Relaxed structures: Imma MgB7(010) on Pnma Sb2Se3(100)

2 cells of MgB7(010) on 2 of Sb2Se3(100), with [001] along [010]; the film is strained by −1.4% and −2.3% in the plane and +0.6% along its normal. The learned potential PET-MAD placed the film on the substrate, for up to three pairs of terminations. DFT then relaxed up to 6 Å on each side of the interface, with the rest of the substrate held and the rest of the film rigid, and the same atoms of each slab alone.

The interface (224 B, 32 Mg, 32 Sb and 48 Se atoms), relaxed in r2SCAN+rVV10:
336
Lattice="7.983 0 0 0 11.6356 0 0 0 60.48" pbc="T T F"
Se 0.994 2.22 7.561
Se 4.985 2.22 7.561
Sb 2.986 0.526 8.433
Sb 6.977 0.526 8.433
Se 2.988 5.281 8.378
Se 6.979 5.281 8.378
Sb 0.992 4.043 9.623
Sb 4.984 4.043 9.623
Se 0.997 10.084 9.557
Se 4.989 10.084 9.557
Sb 2.988 7.879 10.539
Sb 6.979 7.879 10.539
Se 2.992 1.492 10.811
Se 6.983 1.492 10.811
Se 0.994 6.416 11.642
Se 4.985 6.416 11.642
Sb 0.993 11.212 11.885
Sb 4.984 11.212 11.885
Se 2.994 9.385 12.71
Se 6.985 9.385 12.71
Se 0.998 3.567 13.665
Se 4.989 3.567 13.665
Sb 2.994 5.378 14.444
Sb 6.985 5.378 14.444
Se 2.994 0.633 14.656
Se 6.985 0.633 14.656
Se 0.998 7.304 15.546
Se 4.989 7.304 15.546
Sb 0.998 1.996 15.826
Sb 4.989 1.996 15.826
Sb 2.994 9.64 16.546
Sb 6.985 9.64 16.546
Se 2.994 4.331 16.826
Se 6.985 4.331 16.826
Se 0.998 11.002 17.715
Se 4.989 11.002 17.715
Sb 0.998 6.258 17.928
Sb 4.989 6.258 17.928
Se 2.994 8.068 18.707
Se 6.985 8.068 18.707
Se 0.998 2.251 19.661
Se 4.989 2.251 19.661
Sb 2.994 0.44 20.441
Sb 6.985 0.44 20.441
Se 2.994 5.184 20.653
Se 6.985 5.184 20.653
Se 0.998 10.149 21.542
Se 4.989 10.149 21.542
Sb 0.998 3.822 21.823
Sb 4.989 3.822 21.823
Sb 2.994 7.814 22.542
Sb 6.985 7.814 22.542
Se 2.994 1.487 22.823
Se 6.985 1.487 22.823
Se 0.998 6.451 23.712
Se 4.989 6.451 23.712
Sb 0.998 11.196 23.924
Sb 4.989 11.196 23.924
Se 2.994 9.385 24.703
Se 6.985 9.385 24.703
Se 3.932 3.929 26.214
Sb 7.165 5.927 26.178
Se 2.863 0.385 27.04
Se 0.148 3.571 27.124
Se 6.485 0.552 27.235
Se 5.122 7.065 27.379
Se 1.115 7.206 27.356
Sb 4.513 2.118 28.048
Sb 2.19 4.93 28.066
Sb 6.08 9.186 28.401
Sb 3.212 9.888 28.714
Sb 0.298 1.272 29.081
Sb 7.42 5.095 30.613
Sb 4.53 6.074 30.592
Se 3.896 11.566 30.586
Se 2.518 2.975 30.929
Se 6.443 7.855 30.921
Se 7.857 10.848 30.915
Se 6.964 2.519 31.006
Se 2.445 7.973 30.971
Mg 4.841 3.614 31.721
Mg 5.248 9.859 31.848
Mg 1.976 5.351 32.304
Mg 2.015 11.174 32.374
B 2.881 2.492 32.918
B 7.388 5.358 32.929
B 2.908 8.25 32.931
B 7.398 11.213 32.947
B 4.186 5.432 33.029
B 6.23 2.45 33.197
B 6.193 8.252 33.151
B 4.152 11.219 33.319
B 4.536 2.449 33.645
B 4.545 8.262 33.644
B 5.769 5.383 33.688
B 5.803 11.216 33.696
B 6.814 1.011 33.796
B 3.501 1.058 33.764
B 3.533 3.926 33.758
B 6.815 3.933 33.785
B 3.544 6.834 33.778
B 6.807 6.806 33.773
B 3.509 9.69 33.752
B 6.823 9.738 33.756
B 0.484 0.487 34.005
B 1.831 1.566 33.976
B 1.847 3.4 33.992
B 0.484 4.456 34
B 0.487 6.292 33.989
B 1.854 7.35 33.995
B 1.839 9.186 33.974
B 0.486 10.27 34.001
B 5.854 0.473 35.234
B 4.484 1.567 35.214
B 4.492 3.384 35.214
B 5.855 4.465 35.234
B 5.857 6.287 35.243
B 4.493 7.377 35.232
B 4.488 9.188 35.21
B 5.855 10.268 35.221
B 2.816 1.036 35.412
B 7.517 1.002 35.438
B 2.836 3.923 35.416
B 7.513 3.928 35.434
B 2.837 6.842 35.424
B 7.515 6.819 35.425
B 2.823 9.729 35.411
B 7.514 9.737 35.425
B 1.775 2.48 35.49
B 0.576 5.375 35.501
B 1.777 8.281 35.491
B 0.57 11.191 35.503
B 0.097 2.468 36.12
B 2.27 5.378 36.105
B 0.099 8.283 36.109
B 2.265 11.196 36.09
B 3.409 2.476 36.325
B 6.944 5.373 36.345
B 3.409 8.294 36.33
B 6.932 11.183 36.338
Mg 1.191 1.015 37.222
Mg 6.069 2.454 37.225
Mg 1.186 3.924 37.223
Mg 4.288 5.377 37.217
Mg 1.191 6.832 37.222
Mg 6.069 8.272 37.225
Mg 1.186 9.742 37.223
Mg 4.288 11.195 37.217
B 3.377 2.478 38.098
B 6.978 5.366 38.098
B 3.377 8.296 38.098
B 6.978 11.184 38.098
B 0.099 2.473 38.358
B 2.276 5.37 38.361
B 0.099 8.291 38.358
B 2.276 11.188 38.361
B 2.821 1.03 39.02
B 7.536 0.995 39.02
B 1.77 2.469 38.974
B 2.831 3.908 39.03
B 7.523 3.935 39.027
B 0.602 5.378 38.974
B 2.821 6.848 39.02
B 7.536 6.813 39.02
B 1.77 8.287 38.974
B 2.831 9.726 39.03
B 7.523 9.753 39.027
B 0.602 11.195 38.974
B 5.865 0.466 39.175
B 4.49 1.56 39.171
B 4.49 3.38 39.177
B 5.865 4.464 39.178
B 5.865 6.284 39.175
B 4.49 7.377 39.171
B 4.49 9.198 39.177
B 5.865 10.282 39.178
B 0.498 0.472 40.503
B 1.875 1.555 40.502
B 1.875 3.375 40.507
B 0.498 4.469 40.509
B 0.498 6.29 40.503
B 1.875 7.373 40.502
B 1.875 9.193 40.507
B 0.498 10.287 40.509
B 3.533 1.025 40.653
B 6.822 0.998 40.652
B 4.593 2.469 40.706
B 3.546 3.903 40.661
B 6.812 3.939 40.66
B 5.76 5.378 40.707
B 3.533 6.843 40.653
B 6.822 6.816 40.652
B 4.593 8.286 40.706
B 3.546 9.721 40.661
B 6.812 9.756 40.66
B 5.76 11.195 40.707
B 6.268 2.46 41.32
B 4.089 5.383 41.325
B 6.268 8.278 41.32
B 4.089 11.201 41.325
B 2.986 2.457 41.581
B 7.368 5.387 41.581
B 2.986 8.275 41.581
B 7.368 11.205 41.581
Mg 5.177 1.015 42.46
Mg 0.296 2.468 42.454
Mg 5.182 3.924 42.459
Mg 2.078 5.363 42.462
Mg 5.177 6.833 42.46
Mg 0.296 8.286 42.454
Mg 5.182 9.741 42.459
Mg 2.078 11.181 42.462
B 2.986 2.457 43.335
B 7.368 5.387 43.335
B 2.986 8.275 43.335
B 7.368 11.204 43.335
B 6.267 2.461 43.598
B 4.09 5.382 43.595
B 6.267 8.279 43.598
B 4.09 11.2 43.595
B 4.593 2.469 44.211
B 5.762 5.378 44.212
B 4.593 8.286 44.211
B 5.762 11.196 44.212
B 3.532 1.026 44.264
B 6.823 0.999 44.267
B 3.544 3.904 44.257
B 6.812 3.939 44.258
B 3.532 6.844 44.264
B 6.823 6.817 44.267
B 3.544 9.722 44.257
B 6.812 9.757 44.258
B 0.499 0.471 44.414
B 1.874 1.555 44.415
B 1.874 3.375 44.412
B 0.498 4.468 44.408
B 0.499 6.289 44.414
B 1.874 7.373 44.415
B 1.874 9.193 44.412
B 0.498 10.286 44.408
B 5.866 0.466 45.744
B 4.489 1.56 45.746
B 4.49 3.381 45.741
B 5.866 4.464 45.739
B 5.866 6.284 45.744
B 4.489 7.378 45.746
B 4.49 9.199 45.741
B 5.866 10.282 45.739
B 2.821 1.03 45.897
B 7.538 0.994 45.898
B 1.769 2.469 45.944
B 2.83 3.907 45.889
B 7.524 3.934 45.89
B 0.602 5.377 45.943
B 2.821 6.848 45.897
B 7.538 6.812 45.898
B 1.769 8.286 45.944
B 2.83 9.725 45.889
B 7.524 9.752 45.89
B 0.602 11.195 45.943
B 0.097 2.474 46.563
B 2.276 5.369 46.558
B 0.097 8.292 46.563
B 2.276 11.187 46.558
B 3.377 2.478 46.818
B 6.977 5.366 46.818
B 3.377 8.296 46.818
B 6.977 11.184 46.818
Mg 1.191 1.015 47.697
Mg 6.069 2.454 47.699
Mg 1.186 3.924 47.697
Mg 4.288 5.377 47.691
Mg 1.191 6.832 47.697
Mg 6.069 8.272 47.699
Mg 1.186 9.742 47.697
Mg 4.288 11.195 47.691
B 3.397 2.47 48.559
B 6.969 5.375 48.572
B 3.397 8.288 48.559
B 6.969 11.193 48.572
B 0.098 2.47 48.787
B 2.283 5.374 48.776
B 0.098 8.288 48.787
B 2.283 11.191 48.776
B 1.788 2.468 49.401
B 0.605 5.377 49.42
B 1.788 8.286 49.401
B 0.605 11.195 49.42
B 2.835 1.022 49.459
B 7.536 1.001 49.47
B 2.831 3.91 49.471
B 7.537 3.939 49.479
B 2.835 6.84 49.459
B 7.536 6.819 49.47
B 2.831 9.728 49.471
B 7.537 9.757 49.479
B 5.871 0.471 49.643
B 4.5 1.558 49.638
B 4.498 3.383 49.649
B 5.871 6.289 49.643
B 4.5 7.375 49.638
B 4.498 9.201 49.649
B 5.868 4.47 49.651
B 5.868 10.288 49.651
B 0.535 0.469 50.934
B 1.885 1.547 50.903
B 1.888 3.385 50.916
B 0.535 4.462 50.94
B 0.535 6.287 50.934
B 1.885 7.364 50.903
B 1.888 9.203 50.916
B 0.535 10.28 50.94
B 3.523 1.036 51.122
B 6.848 1.001 51.138
B 3.53 3.898 51.137
B 6.842 3.942 51.143
B 6.848 6.819 51.138
B 3.523 6.854 51.122
B 3.53 9.716 51.137
B 6.842 9.759 51.143
B 4.558 2.496 51.221
B 4.558 8.314 51.221
B 5.834 5.372 51.262
B 5.834 11.19 51.262
B 4.166 5.361 51.523
B 4.166 11.179 51.523
B 6.209 2.487 51.689
B 6.209 8.305 51.689
B 7.421 5.383 51.944
B 7.421 11.201 51.944
B 2.951 2.447 52.015
B 2.951 8.265 52.015
Mg 0.378 2.462 52.48
Mg 0.378 8.279 52.48
Mg 5.01 1.114 52.952
Mg 5.01 6.932 52.952

The strained slab of Imma MgB7(010) alone (224 B and 32 Mg atoms), relaxed in r2SCAN+rVV10:
256
Lattice="7.983 0 0 0 11.6356 0 0 0 34.56" pbc="T T F"
Mg 5.691 5.363 6.195
Mg 5.691 11.181 6.195
Mg 2.031 5.372 7.197
Mg 2.031 11.19 7.197
B 7.434 5.371 7.694
B 7.434 11.188 7.694
B 4.164 5.37 7.883
B 4.164 11.188 7.883
B 2.994 2.46 8.007
B 2.994 8.278 8.007
B 6.211 2.461 8.187
B 6.211 8.279 8.187
B 4.572 2.46 8.478
B 5.778 5.37 8.516
B 4.572 8.278 8.478
B 5.778 11.188 8.516
B 3.562 0.987 8.596
B 6.835 0.974 8.576
B 3.562 3.934 8.594
B 6.835 3.948 8.573
B 3.562 6.805 8.596
B 6.835 6.792 8.576
B 3.562 9.752 8.594
B 6.835 9.766 8.573
B 0.498 0.461 8.813
B 1.856 1.519 8.804
B 1.856 3.403 8.802
B 0.497 4.461 8.812
B 0.498 6.278 8.813
B 1.856 7.336 8.804
B 1.856 9.221 8.802
B 0.497 10.279 8.812
B 5.877 0.461 10.054
B 4.514 1.547 10.06
B 4.514 3.376 10.059
B 5.877 4.459 10.052
B 5.877 6.279 10.054
B 4.514 7.365 10.061
B 4.514 9.194 10.059
B 5.877 10.277 10.052
B 7.533 0.996 10.249
B 7.532 3.923 10.246
B 7.533 6.814 10.249
B 7.532 9.741 10.246
B 2.847 1.008 10.256
B 1.784 2.462 10.31
B 2.847 3.915 10.253
B 0.592 5.369 10.325
B 2.847 6.826 10.256
B 1.784 8.279 10.31
B 2.847 9.732 10.253
B 0.592 11.187 10.325
B 0.111 2.461 10.924
B 2.279 5.369 10.926
B 0.111 8.279 10.924
B 2.279 11.187 10.926
B 3.421 2.464 11.136
B 3.421 8.282 11.136
B 6.961 5.366 11.162
B 6.961 11.184 11.162
Mg 1.198 1.008 12.042
Mg 6.077 2.447 12.044
Mg 1.193 3.917 12.043
Mg 4.295 5.37 12.037
Mg 1.198 6.825 12.042
Mg 6.077 8.265 12.044
Mg 1.193 9.735 12.043
Mg 4.295 11.188 12.037
B 3.384 2.471 12.918
B 6.985 5.359 12.918
B 3.384 8.289 12.918
B 6.985 11.177 12.918
B 0.106 2.466 13.178
B 2.283 5.363 13.18
B 0.106 8.284 13.178
B 2.283 11.181 13.18
B 2.828 1.024 13.84
B 7.543 0.988 13.84
B 1.777 2.462 13.794
B 2.838 3.901 13.85
B 7.53 3.928 13.847
B 0.609 5.37 13.794
B 2.828 6.841 13.84
B 7.543 6.806 13.84
B 1.777 8.28 13.794
B 2.838 9.719 13.85
B 7.53 9.746 13.847
B 0.609 11.188 13.794
B 5.872 0.459 13.994
B 4.497 1.553 13.991
B 4.497 3.373 13.997
B 5.872 4.457 13.998
B 5.872 6.277 13.994
B 4.497 7.37 13.991
B 4.497 9.191 13.997
B 5.872 10.275 13.998
B 0.505 0.465 15.323
B 1.882 1.548 15.322
B 1.882 3.368 15.326
B 0.505 4.462 15.329
B 0.505 6.283 15.323
B 1.882 7.366 15.322
B 1.882 9.186 15.326
B 0.505 10.28 15.329
B 3.54 1.018 15.472
B 6.829 0.991 15.472
B 4.6 2.462 15.526
B 3.553 3.896 15.481
B 6.819 3.932 15.48
B 5.767 5.37 15.527
B 3.54 6.836 15.472
B 6.829 6.809 15.472
B 4.6 8.279 15.526
B 3.553 9.714 15.481
B 6.819 9.749 15.48
B 5.767 11.188 15.527
B 6.274 2.453 16.14
B 4.096 5.376 16.145
B 6.274 8.271 16.14
B 4.096 11.194 16.145
B 2.993 2.45 16.401
B 7.375 5.38 16.401
B 2.993 8.268 16.401
B 7.375 11.198 16.401
Mg 5.184 1.008 17.28
Mg 0.303 2.461 17.274
Mg 5.189 3.916 17.279
Mg 2.085 5.356 17.282
Mg 5.184 6.826 17.28
Mg 0.303 8.279 17.274
Mg 5.189 9.734 17.279
Mg 2.085 11.174 17.282
B 2.993 2.45 18.155
B 7.375 5.38 18.155
B 2.993 8.268 18.155
B 7.375 11.197 18.155
B 6.274 2.454 18.418
B 4.097 5.375 18.415
B 6.274 8.272 18.418
B 4.097 11.193 18.415
B 4.6 2.462 19.031
B 5.769 5.371 19.032
B 4.6 8.279 19.031
B 5.769 11.189 19.032
B 3.539 1.019 19.084
B 6.83 0.993 19.087
B 3.551 3.897 19.077
B 6.819 3.932 19.077
B 3.539 6.837 19.084
B 6.83 6.81 19.087
B 3.551 9.715 19.077
B 6.819 9.75 19.077
B 0.506 0.464 19.234
B 1.881 1.548 19.235
B 1.881 3.368 19.232
B 0.505 4.462 19.228
B 0.506 6.282 19.234
B 1.881 7.366 19.235
B 1.881 9.185 19.232
B 0.505 10.279 19.228
B 5.873 0.459 20.564
B 4.496 1.553 20.566
B 4.497 3.374 20.561
B 5.873 4.457 20.559
B 5.873 6.277 20.564
B 4.496 7.371 20.566
B 4.497 9.192 20.561
B 5.873 10.275 20.559
B 2.828 1.023 20.717
B 7.545 0.987 20.718
B 2.837 3.9 20.709
B 7.531 3.927 20.71
B 2.828 6.84 20.717
B 7.545 6.805 20.718
B 2.837 9.718 20.709
B 7.531 9.745 20.71
B 1.776 2.462 20.764
B 0.609 5.37 20.763
B 1.776 8.279 20.764
B 0.609 11.188 20.763
B 0.104 2.467 21.383
B 2.283 5.362 21.378
B 0.104 8.285 21.383
B 2.283 11.18 21.378
B 3.384 2.471 21.638
B 6.984 5.359 21.638
B 3.384 8.289 21.638
B 6.984 11.177 21.638
Mg 1.198 1.008 22.516
Mg 6.077 2.447 22.519
Mg 1.193 3.917 22.517
Mg 4.295 5.37 22.511
Mg 1.198 6.825 22.516
Mg 6.077 8.265 22.519
Mg 1.193 9.735 22.517
Mg 4.295 11.188 22.511
B 3.404 2.463 23.378
B 6.976 5.368 23.391
B 3.404 8.281 23.378
B 6.976 11.186 23.391
B 0.105 2.463 23.606
B 2.29 5.367 23.596
B 0.105 8.281 23.606
B 2.29 11.184 23.596
B 1.795 2.461 24.221
B 0.612 5.37 24.239
B 1.795 8.279 24.221
B 0.612 11.188 24.239
B 2.842 1.015 24.279
B 7.543 0.994 24.29
B 2.838 3.903 24.291
B 7.544 3.932 24.299
B 2.842 6.833 24.279
B 7.543 6.812 24.29
B 2.838 9.721 24.291
B 7.544 9.75 24.299
B 5.878 0.464 24.463
B 4.507 1.551 24.458
B 4.505 3.376 24.469
B 5.875 4.463 24.471
B 5.878 6.282 24.463
B 4.507 7.368 24.458
B 4.505 9.194 24.469
B 5.875 10.281 24.471
B 1.891 1.54 25.722
B 1.895 3.378 25.736
B 1.891 7.357 25.722
B 1.895 9.196 25.736
B 0.542 0.462 25.754
B 0.542 4.455 25.76
B 0.542 6.28 25.754
B 0.542 10.273 25.76
B 3.53 1.029 25.941
B 3.53 6.846 25.941
B 6.855 0.994 25.958
B 4.565 2.489 26.04
B 3.537 3.891 25.957
B 6.849 3.935 25.963
B 6.855 6.812 25.958
B 4.565 8.307 26.04
B 3.537 9.709 25.957
B 6.849 9.752 25.963
B 5.841 5.365 26.082
B 5.841 11.183 26.082
B 4.173 5.354 26.343
B 4.173 11.172 26.343
B 6.216 2.48 26.509
B 6.216 8.298 26.509
B 2.958 2.44 26.834
B 7.428 5.377 26.763
B 2.958 8.258 26.834
B 7.428 11.194 26.763
Mg 0.385 2.454 27.299
Mg 0.385 8.272 27.299
Mg 5.017 1.107 27.771
Mg 5.017 6.925 27.771
